Relaxed structures: I4/mmm Bi2O2Se(112) on P63/mmc MoSe2(0001)

1 cell of Bi2O2Se(112) on 4 of MoSe2(0001), with [1-10] along [1-100]; the film is strained by +4.4% and −1.2% in the plane and −0.9% along its normal. The learned potential PET-MAD placed the film on the substrate, for up to three pairs of terminations. DFT then relaxed up to 6 Å on each side of the interface, with the rest of the substrate held and the rest of the film rigid, and the same atoms of each slab alone.

The strained slab of I4/mmm Bi2O2Se(112) alone (18 Bi, 18 O and 9 Se atoms), relaxed in r2SCAN+rVV10:
45
Lattice="0 5.733 0 -6.6199 0 0 0 0 33.6" pbc="T T F"
Bi -3.072 4.521 6.61
O -1.393 0.119 6.916
O -1.393 3.188 6.915
Se -4.473 1.652 6.976
Bi -6.374 4.519 7.621
Bi -1.907 1.655 8.421
O -0.123 0.166 9.327
O -0.122 3.141 9.327
Se -3.473 4.519 9.303
Bi -5.138 1.652 10.002
Bi -0.682 4.527 11.113
O -5.674 0.22 11.829
Se -2.367 1.645 11.833
O -5.675 3.082 11.828
Bi -3.983 4.514 12.569
Bi -6.245 1.667 13.567
O -4.563 0.216 14.312
O -4.562 3.087 14.313
Se -1.254 4.512 14.317
Bi -2.871 1.647 15.053
Bi -5.132 4.533 16.051
O -3.45 0.22 16.797
Se -0.142 1.645 16.802
O -3.45 3.082 16.796
Bi -1.758 4.514 17.537
Bi -4.02 1.667 18.535
O -2.338 0.216 19.28
O -2.337 3.087 19.282
Se -5.65 4.512 19.286
Bi -0.646 1.647 20.021
Bi -2.908 4.533 21.02
O -1.225 0.22 21.766
Se -4.537 1.645 21.77
O -1.226 3.082 21.765
Bi -6.154 4.514 22.505
Bi -1.75 1.655 23.555
O -0.146 0.165 24.261
O -0.144 3.13 24.263
Se -3.43 4.511 24.274
Bi -4.975 1.651 25.159
Bi -0.512 4.518 25.974
Se -2.433 1.648 26.613
O -5.5 0.118 26.671
O -5.498 3.183 26.669
Bi -3.809 4.518 26.97
